Relaxed surfaces of Li2Cd5Ag5 (P3m1)

Miller indices refer to the conventional cell with roughly a = 4.6 Å, c = 11.4 Å. A slab's termination, or an adsorbate's site, needn't be the most stable one. Unless it was free, the lattice is the bulk crystal's, which may come from another functional.

A (11-24) slab (30 Ag, 30 Cd and 12 Li atoms), relaxed in r2SCAN+rVV10 with the first 32 atoms held:
72
Lattice="8.0605 0 0 0 14.7002 0 0 0 24.6462" pbc="T T F"
Ag 0 1.428 10.204
Cd 4.03 5.121 10.219
Li 0 8.803 10.225
Cd 4.03 12.499 10.242
Cd 2.687 2.159 10.802
Ag 6.717 5.892 10.85
Cd 2.687 9.554 10.839
Ag 6.717 13.232 10.841
Ag 5.374 2.9 11.408
Cd 1.343 6.617 11.443
Ag 5.374 10.287 11.438
Li 1.343 13.952 11.43
Cd 0 3.648 12.02
Li 4.03 7.33 12.026
Cd 0 11.026 12.043
Ag 4.03 14.655 12.005
Cd 6.717 0.686 12.603
Cd 6.717 8.08 12.64
Ag 2.687 11.758 12.642
Ag 2.687 4.419 12.651
Ag 1.343 1.426 13.209
Cd 5.374 5.144 13.244
Ag 1.343 8.814 13.239
Li 5.374 12.479 13.231
Cd 4.03 2.175 13.821
Li 0 5.857 13.827
Cd 4.03 9.553 13.844
Ag 0 13.181 13.806
Cd 2.687 6.607 14.441
Ag 6.717 10.285 14.443
Cd 2.687 13.913 14.404
Ag 6.717 2.946 14.452
Cd 2.855 5.044 7.412
Cd 2.658 12.368 7.413
Ag 6.396 1.286 7.635
Ag 6.861 8.661 7.607
Li 1.234 2.154 7.75
Li 4.237 9.881 7.711
Cd 1.369 9.709 7.766
Ag 5.397 6.143 7.879
Ag 5.254 13.454 7.913
Cd 0.161 6.34 8.114
Cd 0.061 13.925 8.337
Ag 4.073 2.695 8.421
Cd 6.688 3.758 8.829
Ag 2.777 0.07 8.919
Ag 2.644 7.445 8.945
Cd 6.659 11.145 8.857
Ag 1.291 4.298 9.635
Li 5.337 0.68 9.847
Cd 5.246 8.134 9.759
Ag 1.256 11.787 9.759
Li 1.37 11.073 14.819
Ag 5.453 14.649 14.912
Cd 1.34 3.575 15.037
Ag 5.45 7.357 15.024
Ag 3.918 11.629 15.747
Cd 0.015 0.665 15.813
Cd 8.033 8.056 15.819
Li 3.896 4.22 15.913
Ag 2.63 9.012 16.213
Ag 2.715 1.458 16.306
Cd 6.664 12.501 16.313
Cd 6.607 5.119 16.417
Ag 1.3 5.762 16.717
Ag 1.454 13.071 16.756
Cd 5.494 2.068 16.892
Li 5.484 9.617 16.9
Ag 0.378 10.504 17.056
Cd 3.931 6.728 17.263
Cd 4.147 13.956 17.308
Li 0.346 3.001 17.583

A (11-22) slab (25 Ag, 25 Cd and 10 Li atoms), relaxed in r2SCAN+rVV10 with the first 22 atoms held:
60
Lattice="8.0605 0 0 0 12.2933 0 0 0 25.1549" pbc="T T F"
Cd 6.717 5.224 10.765
Cd 2.687 11.424 10.787
Ag 5.374 0.008 11.146
Ag 1.343 6.11 11.128
Cd 0 0.891 11.507
Cd 4.03 7.005 11.494
Ag 2.687 1.767 11.866
Ag 6.717 7.927 11.871
Li 5.374 2.628 12.218
Cd 1.343 8.793 12.225
Ag 0 3.469 12.562
Li 4.03 9.646 12.574
Cd 2.687 4.343 12.919
Cd 6.717 10.543 12.941
Ag 5.374 5.229 13.281
Ag 1.343 11.42 13.3
Cd 0 6.124 13.647
Cd 4.03 0.011 13.661
Ag 6.717 0.886 14.019
Ag 2.687 7.046 14.025
Li 1.343 1.748 14.372
Cd 5.374 7.912 14.379
Cd 7.913 2.527 7.432
Ag 6.529 9.616 7.845
Ag 2.442 3.477 7.972
Li 5.357 4.412 7.952
Cd 1.104 10.473 7.987
Li 3.947 11.169 8.074
Ag 0.103 5.115 8.373
Cd 6.65 0.058 8.514
Cd 2.787 6.182 8.574
Ag 1.414 0.792 8.931
Ag 5.433 7.124 8.964
Cd 0.114 7.767 9.109
Cd 4.063 1.616 9.186
Ag 2.668 8.797 9.645
Ag 6.561 2.615 9.86
Li 1.255 3.417 10.245
Cd 5.235 9.674 10.209
Ag 4.015 4.24 10.387
Li 7.967 10.465 10.478
Li 0.103 8.799 14.648
Ag 4.117 2.649 14.664
Cd 6.796 3.501 14.99
Cd 2.816 9.685 14.961
Ag 1.441 4.395 15.377
Ag 5.375 10.557 15.503
Cd 3.974 5.401 16.005
Cd 7.953 11.521 15.953
Ag 2.609 12.255 16.16
Ag 6.644 6.223 16.27
Li 5.378 0.86 16.614
Cd 1.359 6.975 16.687
Ag 0.132 1.836 16.789
Li 4.1 8.144 17.077
Cd 6.942 8.879 17.136
Cd 2.816 2.601 17.169
Ag 1.527 9.715 17.323
Ag 5.515 3.542 17.414
Cd 0.119 4.432 17.837

A (12-33) slab (40 Ag, 40 Cd and 16 Li atoms), relaxed in r2SCAN+rVV10 with the first 36 atoms held:
96
Lattice="12.3127 0 0 -0.8795 12.2618 0 0 0 25.584" pbc="T T F"
Cd 8.795 0.654 10.727
Li 11.433 1.698 10.854
Cd 1.759 2.787 10.964
Ag 4.397 3.856 11.082
Cd 7.036 4.931 11.198
Ag 9.674 5.998 11.316
Li 0 7.051 11.441
Ag 2.638 8.083 11.573
Cd 5.277 9.149 11.693
Ag 7.915 10.226 11.807
Cd 10.554 11.312 11.918
Ag 1.759 0.164 12.018
Cd 4.397 1.222 12.14
Li 7.036 2.266 12.268
Cd 9.674 3.355 12.378
Ag 0 4.423 12.496
Cd 2.638 5.499 12.611
Ag 5.277 6.566 12.73
Li 7.915 7.619 12.854
Ag 10.554 8.65 12.987
Cd 0.879 9.716 13.106
Ag 3.518 10.794 13.221
Cd 6.156 11.88 13.331
Ag 9.674 0.732 13.431
Cd 0 1.79 13.554
Li 2.638 2.834 13.681
Cd 5.277 3.923 13.791
Ag 7.915 4.991 13.91
Cd 10.554 6.066 14.025
Ag 0.879 7.134 14.143
Li 3.518 8.186 14.268
Ag 6.156 9.218 14.401
Cd 8.795 10.284 14.52
Ag 11.433 11.361 14.634
Cd 2.638 0.186 14.745
Ag 5.277 1.3 14.845
Li 0.837 5.421 7.318
Ag 3.748 6.459 7.748
Cd 6.331 7.527 7.654
Cd 11.556 9.656 7.739
Ag 8.943 8.614 7.774
Li 8.04 0.683 7.906
Ag 1.883 10.702 7.937
Cd 4.478 11.777 7.974
Cd 10.643 1.807 8.265
Cd 3.53 3.765 8.303
Ag 0.956 2.742 8.364
Li 8.822 5.851 8.504
Ag 6.109 4.892 8.586
Cd 1.667 8.001 8.738
Ag 11.349 7.038 8.811
Ag 4.257 9.086 8.866
Cd 6.91 10.207 8.952
Ag 9.529 11.305 9.04
Cd 0.751 0.041 9.112
Li 3.358 1.081 9.225
Cd 6.004 2.185 9.296
Ag 8.622 3.25 9.606
Cd 11.33 4.394 9.648
Ag 1.737 5.456 9.903
Li 4.467 6.549 10.197
Ag 7.189 7.579 10.331
Cd 9.764 8.683 10.387
Ag 0.115 9.694 10.473
Cd 2.72 10.787 10.582
Ag 5.328 11.921 10.674
Cd 7.85 2.351 14.844
Li 10.473 3.335 14.99
Cd 0.802 4.426 15.193
Ag 3.401 5.468 15.239
Cd 6.062 6.544 15.343
Ag 8.656 7.656 15.396
Li 11.406 8.692 15.508
Ag 1.84 9.783 15.925
Cd 4.499 10.892 16.035
Ag 7.211 11.981 16.115
Cd 10.701 0.727 16.36
Ag 1.018 1.885 16.39
Cd 3.637 2.949 16.635
Cd 8.907 5.05 16.735
Li 6.303 3.915 16.798
Ag 11.568 6.107 16.843
Ag 4.424 8.263 16.825
Cd 1.832 7.16 16.941
Ag 9.759 10.286 17.129
Li 7.019 9.42 17.172
Ag 3.452 0.252 17.367
Cd -0.01 11.484 17.402
Ag 8.647 2.319 17.465
Cd 6.117 1.122 17.588
Cd 11.26 3.389 17.623
Cd 4.267 5.653 17.9
Ag 6.897 6.674 17.933
Ag -0.199 8.759 17.939
Li 1.593 4.439 18.056
Cd 9.535 7.673 18.097

A (22-41) slab (45 Ag, 45 Cd and 18 Li atoms), relaxed in r2SCAN+rVV10 with the first 40 atoms held:
108
Lattice="8.0605 0 0 4.0303 22.8754 0 0 0 24.7153" pbc="T T F"
Ag 9.404 18.596 10.473
Cd 4.03 19.558 10.571
Ag 6.717 20.549 10.672
Cd 9.404 21.481 10.767
Li 4.03 22.397 10.861
Cd 2.687 0.486 10.96
Ag 5.374 1.428 11.056
Cd 8.061 2.378 11.153
Ag 2.687 3.32 11.249
Li 5.374 4.245 11.344
Ag 8.061 5.148 11.436
Cd 2.687 6.088 11.533
Ag 5.374 7.04 11.63
Cd 8.061 8.002 11.728
Ag 2.687 8.993 11.83
Cd 5.374 9.925 11.925
Li 8.061 10.841 12.019
Cd 2.687 11.805 12.117
Ag 5.374 12.748 12.214
Cd 8.061 13.698 12.311
Ag 2.687 14.639 12.407
Li 5.374 15.565 12.502
Ag 8.061 16.468 12.594
Cd 10.747 17.408 12.69
Ag 5.374 18.36 12.787
Cd 8.061 19.321 12.886
Ag 10.747 20.313 12.987
Cd 5.374 21.244 13.082
Li 8.061 22.16 13.176
Cd 6.717 0.249 13.275
Ag 1.343 1.192 13.371
Cd 4.03 2.142 13.468
Ag 6.717 3.083 13.564
Li 1.343 4.009 13.659
Ag 4.03 4.912 13.751
Cd 6.717 5.852 13.847
Ag 1.343 6.804 13.945
Cd 4.03 7.765 14.043
Ag 6.717 8.756 14.144
Cd 9.404 9.688 14.24
Li 8.005 11.078 7.227
Cd 5.172 10.381 7.366
Cd 2.628 12.384 7.396
Ag 2.539 9.538 7.513
Cd 8.067 14.028 7.531
Ag 5.393 13.157 7.655
Li 5.379 16.028 7.766
Cd 10.735 17.972 7.923
Ag 10.624 15.163 8.003
Cd 8.027 19.651 8.118
Ag 8.177 16.784 8.171
Ag 5.344 18.855 8.207
Cd 5.274 21.65 8.324
Li 8.031 22.521 8.331
Ag 10.643 20.757 8.368
Cd 6.698 0.714 8.567
Ag 1.316 1.565 8.787
Cd 3.979 2.504 8.762
Li 1.345 4.502 8.967
Ag 6.61 3.519 9.056
Cd 6.795 6.314 9.123
Ag 4.146 5.236 9.261
Ag 1.351 7.429 9.271
Cd 4.114 8.028 9.259
Ag 6.694 9.133 9.42
Cd 9.238 10.229 9.728
Li 3.919 10.994 9.763
Cd 6.724 11.959 9.834
Ag 9.416 13.041 9.939
Cd 4.073 13.928 10.006
Ag 6.77 14.837 10.01
Ag 3.995 16.717 10.202
Li 9.41 15.807 10.347
Cd 6.689 17.621 10.385
Li 4.082 10.619 14.345
Cd 6.824 11.551 14.371
Ag 9.478 12.541 14.517
Cd 4.111 13.506 14.616
Li 9.458 15.376 14.659
Ag 6.789 14.414 14.788
Ag 4.088 16.289 14.908
Cd 6.772 17.199 14.919
Ag 9.475 18.171 15.027
Cd 3.984 19.217 15.282
Ag 6.628 20.153 15.404
Cd 9.347 20.995 15.55
Ag 5.436 0.94 15.628
Cd 2.737 0.101 15.675
Li 4.046 21.977 15.741
Ag 2.628 2.951 15.755
Cd 8.067 1.931 15.862
Ag 8.199 4.711 15.922
Li 5.411 3.797 16.055
Ag 5.407 6.634 16.226
Cd 2.756 5.702 16.287
Ag 2.641 8.539 16.446
Cd 8.074 7.479 16.476
Cd 5.333 9.39 16.686
Ag 5.466 12.185 16.716
Cd 2.756 11.362 16.804
Ag 2.6 14.238 16.829
Li 8.09 10.292 16.898
Cd 8.085 13.141 17.029
Ag 8.234 15.945 16.998
Li 5.403 15.072 17.226
Cd 10.833 17.025 17.339
Ag 5.468 17.912 17.25
Cd 8.161 18.747 17.423
